Relaxed crystal structures

Ga2TiS5 (P-3m1), relaxed in r2SCAN+rVV10:
{"group": "P-3m1", "cell": {"a": 3.488, "c": 14.583}, "sites": [["Ga", "2d", "1/3", "2/3", 0.3835], ["Ti", "1a", 0, 0, 0], ["S", "1b", 0, 0, 0.5], ["S", "2d", "1/3", "2/3", 0.0943], ["S", "2d", "1/3", "2/3", 0.6954]]}

Ga2TiS5 (P21/m), relaxed in r2SCAN+rVV10:
{"group": "P2_1/m", "cell": {"a": 6.281, "b": 3.564, "c": 15.142, "beta": 98.66}, "sites": [["Ti", "2e", 0.1371, 0.25, 0.0954], ["Ga", "2e", 0.023, 0.75, 0.3239], ["Ga", "2e", 0.5123, 0.25, 0.3237], ["S", "2e", 0.7729, 0.25, -0.0028], ["S", "2e", 0.9625, 0.75, 0.1773], ["S", "2e", 0.4753, 0.25, 0.1789], ["S", "2e", 0.8737, 0.25, 0.3903], ["S", "2e", 0.3757, 0.75, 0.3957]]}

Ga2TiS5 (Pnma), relaxed in r2SCAN+rVV10:
{"group": "Pnma", "cell": {"a": 10.302, "b": 3.571, "c": 18.225}, "sites": [["Ti", "4c", 0.8685, 0.75, 0.9545], ["Ga", "4c", 0.7843, 0.25, 0.7605], ["Ga", "4c", 0.5336, 0.75, 0.8529], ["S", "4c", 0.8832, 0.25, 0.0411], ["S", "4c", 0.9093, 0.25, 0.859], ["S", "4c", 0.6459, 0.75, 0.9549], ["S", "4c", 0.6469, 0.75, 0.7436], ["S", "4c", 0.3921, 0.25, 0.851]]}

Ga2TiS5 (Cmcm), relaxed in r2SCAN+rVV10:
{"group": "Cmcm", "cell": {"a": 3.573, "b": 15.961, "c": 36.53}, "sites": [["Ti", "4a", 0, 0, 0], ["Ti", "8f", 0, 0.6273, 0.0607], ["Ga", "8f", 0, 0.1317, 0.1598], ["Ga", "8f", 0, 0.8109, 0.1322], ["Ga", "8f", 0, 0.4427, 0.2033], ["S", "8f", 0, 0.0337, 0.2059], ["S", "8f", 0, 0.7124, 0.1785], ["S", "8f", 0, 0.3979, 0.1433], ["S", "4c", 0, 0.3539, 0.25], ["S", "8f", 0, 0.0782, 0.1044], ["S", "8f", 0, 0.7683, 0.0754], ["S", "8f", 0, 0.1472, 0.0173], ["S", "8f", 0, 0.4756, 0.0441]]}

Ga2TiS5 (P-1), relaxed in r2SCAN+rVV10:
{"group": "P-1", "cell": {"a": 6.224, "b": 9.514, "c": 12.017, "alpha": 89.79, "beta": 90.04, "gamma": 70.76}, "sites": [["Ti", "2i", 0.4017, 0.2034, 0.0012], ["Ti", "2i", 0.7833, 0.3946, 0.0031], ["Ga", "2i", 0.0506, 0.2133, 0.3057], ["Ga", "2i", 0.8638, 0.5879, 0.3123], ["Ga", "2i", 0.2857, 0.7882, 0.3029], ["Ga", "2i", 0.6679, 0.0087, 0.2998], ["S", "2i", 0.0654, 0.2136, 0.1096], ["S", "2i", 0.4716, 0.397, 0.1127], ["S", "2i", 0.8725, 0.6009, 0.1102], ["S", "2i", 0.2715, 0.7944, 0.1102], ["S", "2i", 0.6471, -0.0028, 0.109], ["S", "2i", 0.1598, 0.3989, 0.3636], ["S", "2i", 0.5306, 0.5836, 0.3676], ["S", "2i", 0.9353, 0.7993, 0.3688], ["S", "2i", 0.3307, 0.0009, 0.3703], ["S", "2i", 0.7134, 0.213, 0.3615]]}

Ga2TiS5 (P2/c), relaxed in r2SCAN+rVV10:
{"group": "P2/c", "cell": {"a": 30.153, "b": 7.126, "c": 6.185, "beta": 89.93}, "sites": [["Ti", "2e", 0, 0.8747, 0.25], ["Ti", "2e", 0, 0.3744, 0.25], ["Ti", "4g", 0.2966, 0.8419, 0.2501], ["Ga", "4g", 0.1824, 0.1232, 0.4206], ["Ga", "4g", 0.1799, 0.6295, 0.4133], ["Ga", "4g", 0.4108, 0.1232, 0.0793], ["Ga", "4g", 0.4134, 0.6297, 0.0867], ["S", "4g", 0.0445, 0.125, 0.4166], ["S", "4g", 0.0446, 0.6251, 0.4166], ["S", "4g", 0.1466, 0.1225, 0.0893], ["S", "4g", 0.1463, 0.6261, 0.0779], ["S", "4g", 0.2553, 0.1235, 0.4099], ["S", "4g", 0.2518, 0.617, 0.3988], ["S", "4g", 0.338, 0.124, 0.0906], ["S", "4g", 0.3416, 0.6169, 0.1012], ["S", "4g", 0.4467, 0.1223, 0.4106], ["S", "4g", 0.4471, 0.6262, 0.4222]]}

Ga2TiS5 (P21/c), relaxed in r2SCAN+rVV10:
{"group": "P2_1/a", "cell": {"a": 6.219, "b": 18.201, "c": 6.2, "beta": 99.79}, "sites": [["Ti", "4e", 0.2429, 0.4403, 0.9836], ["Ga", "4e", 0.1712, 0.0902, 0.5262], ["Ga", "4e", 0.1554, 0.3072, 0.4213], ["S", "4e", 0.398, 0.0134, 0.7481], ["S", "4e", 0.3512, 0.3912, 0.6443], ["S", "4e", 0.3418, 0.2026, 0.5636], ["S", "4e", 0.1082, 0.0592, 0.1665], ["S", "4e", 0.1451, 0.3239, 0.0666]]}

Ga2TiS5 (P3m1), relaxed in r2SCAN+rVV10:
{"group": "P3m1", "cell": {"a": 3.531, "c": 14.759}, "sites": [["Ti", "1a", 0, 0, 0], ["S", "1b", "1/3", "2/3", 0.0908], ["S", "1c", "2/3", "1/3", 0.9068], ["S", "1c", "2/3", "1/3", 0.2929], ["Ga", "1a", 0, 0, 0.3719], ["S", "1b", "1/3", "2/3", 0.4755], ["Ga", "1b", "1/3", "2/3", 0.6245], ["S", "1a", 0, 0, 0.6959]]}

Ga2TiS5 (C2/m), relaxed in r2SCAN+rVV10:
{"group": "C2/m", "cell": {"a": 6.142, "b": 17.743, "c": 17.893, "beta": 90.4}, "sites": [["Ga", "4g", 0, 0.2001, 0], ["Ga", "4i", 0.3215, 0, 0.1938], ["Ga", "8j", 0.1654, 0.0996, 0.8064], ["Ga", "8j", 0.1767, 0.2988, 0.8067], ["Ti", "2a", 0, 0, 0], ["Ti", "2c", 0, 0, 0.5], ["Ti", "4h", 0, 0.2, 0.5], ["Ti", "4h", 0, 0.3999, 0.5], ["S", "4i", 0.3224, 0, 0.0733], ["S", "4i", 0.3319, 0, 0.4244], ["S", "4i", 0.3372, 0, 0.7496], ["S", "8j", 0.1596, 0.3012, 0.2514], ["S", "8j", 0.1639, 0.1013, 0.2546], ["S", "8j", 0.1668, 0.3035, 0.9295], ["S", "8j", 0.1683, 0.1, 0.5756], ["S", "8j", 0.1681, 0.2999, 0.5756], ["S", "8j", 0.1853, 0.099, 0.9291]]}

Ga2TiS5 (Cm), relaxed in r2SCAN+rVV10:
{"group": "Cm", "cell": {"a": 90.794, "b": 3.56, "c": 10.456, "beta": 86.68}, "sites": [["Ti", "2a", 0.0208, 0.5, 0.968], ["Ti", "2a", 0.2523, 0.5, 0.3517], ["Ti", "2a", 0.039, 0, 0.2059], ["Ti", "2a", 0.2342, 0, 0.6078], ["Ti", "2a", 0.0583, 0.5, 0.4209], ["Ti", "2a", 0.2149, 0.5, 0.8423], ["Ti", "2a", 0.0776, 0, 0.6362], ["Ti", "2a", 0.1956, 0, 0.077], ["Ti", "2a", 0.0958, 0.5, 0.8733], ["Ti", "2a", 0.1773, 0.5, 0.3324], ["Ga", "2a", 0.1349, 0, 0.9389], ["Ga", "2a", 0.1383, 0, 0.4372], ["Ga", "2a", 0.1162, 0.5, 0.1945], ["Ga", "2a", 0.1569, 0.5, 0.6741], ["Ga", "2a", 0.9821, 0, 0.8986], ["Ga", "2a", 0.291, 0, 0.2427], ["Ga", "2a", 0.0005, 0.5, 0.6448], ["Ga", "2a", 0.2726, 0.5, 0.0078], ["Ga", "2a", 0.9777, 0, 0.409], ["Ga", "2a", 0.2955, 0, 0.7499], ["Ga", "2a", 0.9602, 0.5, 0.1685], ["Ga", "2a", 0.3129, 0.5, 0.491], ["Ga", "2a", 0.9387, 0, 0.424], ["Ga", "2a", 0.3344, 0, 0.7241], ["Ga", "2a", 0.9321, 0, 0.8801], ["Ga", "2a", 0.3408, 0, 0.18], ["Ga", "2a", 0.8989, 0, 0.4398], ["Ga", "2a", 0.3743, 0, 0.6932], ["Ga", "2a", 0.8966, 0, 0.9366], ["Ga", "2a", 0.3762, 0, 0.2055], ["S", "2a", 0.0015, 0, 0.0159], ["S", "2a", 0.2717, 0, 0.3801], ["S", "2a", 0.0209, 0.5, 0.7483], ["S", "2a", 0.2523, 0.5, 0.132], ["S", "2a", 0.0386, 0, 0.9702], ["S", "2a", 0.2346, 0, 0.3716], ["S", "2a", 0.0209, 0.5, 0.21], ["S", "2a", 0.2522, 0.5, 0.5936], ["S", "2a", 0.0577, 0.5, 0.1912], ["S", "2a", 0.2154, 0.5, 0.6119], ["S", "2a", 0.0396, 0, 0.4343], ["S", "2a", 0.2335, 0, 0.8368], ["S", "2a", 0.115, 0, 0.8262], ["S", "2a", 0.1581, 0, 0.3045], ["S", "2a", 0.0957, 0.5, 0.0934], ["S", "2a", 0.1774, 0.5, 0.5524], ["S", "2a", 0.078, 0, 0.8716], ["S", "2a", 0.1952, 0, 0.3127], ["S", "2a", 0.0956, 0.5, 0.6313], ["S", "2a", 0.1776, 0.5, 0.0901], ["S", "2a", 0.0588, 0.5, 0.6506], ["S", "2a", 0.2144, 0.5, 0.0724], ["S", "2a", 0.0768, 0, 0.4075], ["S", "2a", 0.1963, 0, 0.8475], ["S", "2a", 0.1383, 0.5, 0.0731], ["S", "2a", 0.1349, 0.5, 0.5748], ["S", "2a", 0.1163, 0, 0.3351], ["S", "2a", 0.1569, 0, 0.8147], ["S", "2a", 0.9784, 0.5, 0.7663], ["S", "2a", 0.2948, 0.5, 0.1069], ["S", "2a", 1.0002, 0, 0.5051], ["S", "2a", 0.273, 0, 0.8679], ["S", "2a", 0.9817, 0.5, 0.2678], ["S", "2a", 0.2914, 0.5, 0.6127], ["S", "2a", 0.9599, 0, 0.0293], ["S", "2a", 0.3132, 0, 0.3515], ["S", "2a", 0.9584, 0, 0.5409], ["S", "2a", 0.3148, 0, 0.8624], ["S", "2a", 0.9381, 0.5, 0.2773], ["S", "2a", 0.335, 0.5, 0.5774], ["S", "2a", 0.9406, 0.5, 0.7785], ["S", "2a", 0.3328, 0.5, 0.0832], ["S", "2a", 0.9165, 0, 0.0472], ["S", "2a", 0.3562, 0, 0.3345], ["S", "2a", 0.9185, 0, 0.5539], ["S", "2a", 0.3549, 0, 0.8288], ["S", "2a", 0.8984, 0.5, 0.3], ["S", "2a", 0.3762, 0.5, 0.5541], ["S", "2a", 0.8961, 0.5, 0.7976], ["S", "2a", 0.3754, 0.5, 0.0656]]}

Ga2S3 (Imm2), no spin, relaxed in r2SCAN+rVV10:
{"group": "Imm2", "cell": {"a": 3.656, "b": 11.046, "c": 5.291}, "sites": [["Ga", "4d", 0, 0.1589, 0.77], ["S", "2a", 0, 0, 0.021], ["S", "4d", 0, 0.3367, 0.0009]]}

Ga2TiS5 (P21/m), relaxed in r2SCAN+rVV10:
{"group": "P2_1/m", "cell": {"a": 5.496, "b": 3.552, "c": 84.806, "beta": 89.48}, "sites": [["Ti", "2e", 1.0008, 0.25, 0.0173], ["Ti", "2e", 1.0044, 0.75, 0.0519], ["Ti", "2e", 1.0033, 0.25, 0.0864], ["Ti", "2e", 1.008, 0.75, 0.1212], ["Ti", "2e", 0.9792, 0.25, 0.1557], ["Ga", "2e", 0.989, 0.75, 0.1879], ["Ga", "2e", -0.0154, 0.75, 0.2288], ["Ga", "2e", 0.482, 0.25, 0.2517], ["Ga", "2e", 0.4737, 0.25, 0.293], ["Ga", "2e", -0.0294, 0.75, 0.3163], ["Ga", "2e", 0.9652, 0.75, 0.3576], ["Ga", "2e", 0.462, 0.25, 0.3808], ["Ga", "2e", 0.4584, 0.25, 0.4221], ["Ga", "2e", 0.9541, 0.75, 0.4451], ["Ga", "2e", 0.9703, 0.75, 0.4853], ["S", "2e", 0.2506, 0.75, 0.0057], ["S", "2e", 0.253, 0.25, 0.0404], ["S", "2e", 0.2544, 0.75, 0.075], ["S", "2e", 0.2546, 0.25, 0.1098], ["S", "2e", 0.2405, 0.75, 0.1449], ["S", "2e", 0.2301, 0.25, 0.1811], ["S", "2e", 0.7519, 0.75, 0.0289], ["S", "2e", 0.7536, 0.25, 0.0635], ["S", "2e", 0.7553, 0.75, 0.0981], ["S", "2e", 0.7491, 0.25, 0.1323], ["S", "2e", 0.727, 0.75, 0.1665], ["S", "2e", 0.7411, 0.75, 0.2085], ["S", "2e", 0.2345, 0.25, 0.2723], ["S", "2e", 0.7251, 0.75, 0.3369], ["S", "2e", 0.217, 0.25, 0.4015], ["S", "2e", 0.711, 0.75, 0.4658], ["S", "2e", 0.2524, 0.25, 0.2288], ["S", "2e", 0.7492, 0.75, 0.2517], ["S", "2e", 0.7408, 0.75, 0.2935], ["S", "2e", 0.2377, 0.25, 0.3158], ["S", "2e", 0.2323, 0.25, 0.358], ["S", "2e", 0.7291, 0.75, 0.3804], ["S", "2e", 0.7256, 0.75, 0.4223], ["S", "2e", 0.2225, 0.25, 0.445], ["S", "2e", 0.2295, 0.25, 0.4899]]}

Ga2TiS5 (Pmma), no spin, relaxed in r2SCAN+rVV10:
{"group": "Pmma", "cell": {"a": 17.623, "b": 3.537, "c": 5.7}, "sites": [["Ti", "2a", 0, 0, 0], ["Ga", "4j", 0.1532, 0.5, -0.0195], ["S", "4i", 0.1241, 0, 0.2206], ["S", "4j", 0.0462, 0.5, 0.7418], ["S", "2f", 0.25, 0.5, 0.7388]]}

Ga2TiS5 (P21/m), no spin, relaxed in r2SCAN+rVV10:
{"group": "P2_1/m", "cell": {"a": 5.647, "b": 3.548, "c": 17.573, "beta": 87.83}, "sites": [["Ti", "2e", 0.9629, 0.25, 0.0826], ["Ga", "2e", 0.957, 0.75, 0.2379], ["Ga", "2e", 0.968, 0.75, 0.4297], ["S", "2e", 0.2309, 0.75, 0.0341], ["S", "2e", 0.1965, 0.25, 0.205], ["S", "2e", 0.7109, 0.75, 0.1339], ["S", "2e", 0.7147, 0.75, 0.3384], ["S", "2e", 0.2227, 0.25, 0.4479]]}

Ga2TiS5 (Pm), relaxed in r2SCAN+rVV10:
{"group": "Pm", "cell": {"a": 5.487, "b": 3.554, "c": 84.437, "beta": 90.12}, "sites": [["Ti", "1a", 0.003, 0, 0.0173], ["Ti", "1b", 0.0125, 0.5, 0.052], ["Ti", "1a", 0.0176, 0, 0.0867], ["Ti", "1b", 0.0284, 0.5, 0.1216], ["Ti", "1a", 1.006, 0, 0.1563], ["Ti", "1b", 0.9949, 0.5, 0.9826], ["Ti", "1a", 0.9868, 0, 0.9479], ["Ti", "1b", 0.9798, 0.5, 0.9131], ["Ti", "1a", 0.9811, 0, 0.8783], ["Ti", "1b", 0.0038, 0.5, 0.8434], ["Ga", "1b", 0.0214, 0.5, 0.1887], ["Ga", "1a", 0.532, 0, 0.8126], ["Ga", "1b", 0.0236, 0.5, 0.2297], ["Ga", "1a", 0.5249, 0, 0.2527], ["Ga", "1a", 0.5236, 0, 0.2942], ["Ga", "1b", 0.0245, 0.5, 0.3176], ["Ga", "1b", 0.0263, 0.5, 0.3591], ["Ga", "1a", 0.527, 0, 0.3824], ["Ga", "1a", 0.5282, 0, 0.4239], ["Ga", "1b", 0.0289, 0.5, 0.4473], ["Ga", "1b", 0.0301, 0.5, 0.4887], ["Ga", "1a", 0.5308, 0, 0.5121], ["Ga", "1a", 0.5319, 0, 0.5536], ["Ga", "1b", 0.0325, 0.5, 0.577], ["Ga", "1b", 0.0336, 0.5, 0.6184], ["Ga", "1a", 0.5342, 0, 0.6418], ["Ga", "1a", 0.5348, 0, 0.6833], ["Ga", "1b", 0.0353, 0.5, 0.7067], ["Ga", "1b", 0.038, 0.5, 0.7482], ["Ga", "1a", 0.5385, 0, 0.7712], ["S", "1b", 0.251, 0.5, 0.0057], ["S", "1a", 0.2595, 0, 0.0404], ["S", "1b", 0.267, 0.5, 0.0752], ["S", "1a", 0.2734, 0, 0.1101], ["S", "1b", 0.2657, 0.5, 0.1455], ["S", "1a", 0.2615, 0, 0.1818], ["S", "1b", 0.7557, 0.5, 0.0289], ["S", "1a", 0.7634, 0, 0.0636], ["S", "1b", 0.7713, 0.5, 0.0984], ["S", "1a", 0.7713, 0, 0.1327], ["S", "1b", 0.7554, 0.5, 0.1671], ["S", "1a", 0.7471, 0, 0.9941], ["S", "1b", 0.7391, 0.5, 0.9594], ["S", "1a", 0.732, 0, 0.9245], ["S", "1b", 0.7297, 0.5, 0.8895], ["S", "1a", 0.7478, 0, 0.8538], ["S", "1b", 0.7801, 0.5, 0.8168], ["S", "1a", 0.2429, 0, 0.9709], ["S", "1b", 0.2352, 0.5, 0.9362], ["S", "1a", 0.2306, 0, 0.9016], ["S", "1b", 0.234, 0.5, 0.8673], ["S", "1a", 0.2476, 0, 0.8329], ["S", "1b", 0.7764, 0.5, 0.2093], ["S", "1a", 0.2806, 0, 0.2734], ["S", "1b", 0.7822, 0.5, 0.3384], ["S", "1a", 0.2844, 0, 0.4032], ["S", "1b", 0.7863, 0.5, 0.468], ["S", "1a", 0.2881, 0, 0.5328], ["S", "1b", 0.7898, 0.5, 0.5977], ["S", "1a", 0.2914, 0, 0.6625], ["S", "1b", 0.7931, 0.5, 0.7274], ["S", "1a", 0.2908, 0, 0.7916], ["S", "1a", 0.2917, 0, 0.2297], ["S", "1b", 0.7924, 0.5, 0.2527], ["S", "1b", 0.7911, 0.5, 0.2947], ["S", "1a", 0.2918, 0, 0.3171], ["S", "1a", 0.2937, 0, 0.3595], ["S", "1b", 0.7944, 0.5, 0.382], ["S", "1b", 0.7957, 0.5, 0.4244], ["S", "1a", 0.2963, 0, 0.4468], ["S", "1a", 0.2975, 0, 0.4892], ["S", "1b", 0.7982, 0.5, 0.5117], ["S", "1b", 0.7993, 0.5, 0.554], ["S", "1a", 0.3, 0, 0.5765], ["S", "1a", 0.301, 0, 0.6188], ["S", "1b", 0.8017, 0.5, 0.6413], ["S", "1b", 0.8022, 0.5, 0.6837], ["S", "1a", 0.3028, 0, 0.7062], ["S", "1a", 0.3054, 0, 0.7483], ["S", "1b", 0.8062, 0.5, 0.7711]]}

Ga2TiS5 (C2/m), relaxed in r2SCAN+rVV10:
{"group": "C2/m", "cell": {"a": 13.546, "b": 3.54, "c": 29.182, "beta": 91.28}, "sites": [["Ga", "4i", 0.0198, 0, 0.2117], ["Ga", "4i", 0.1323, 0, 0.3171], ["Ga", "4i", 0.2183, 0, 0.5957], ["Ga", "4i", 0.4696, 0, 0.5817], ["Ti", "4i", 0.198, 0, 0.9547], ["Ti", "4i", 0.4221, 0, 0.1296], ["S", "4i", 0.0459, 0, 0.1333], ["S", "4i", 0.0652, 0, 0.5583], ["S", "4i", 0.1675, 0, 0.2443], ["S", "4i", 0.18, 0, 0.0378], ["S", "4i", 0.2045, 0, 0.8728], ["S", "4i", 0.2851, 0, 0.3536], ["S", "4i", 0.3294, 0, 0.5421], ["S", "4i", 0.4135, 0, 0.2167], ["S", "4i", 0.4283, 0, 0.0487], ["S", "4i", 0.4645, 0, 0.6609]]}
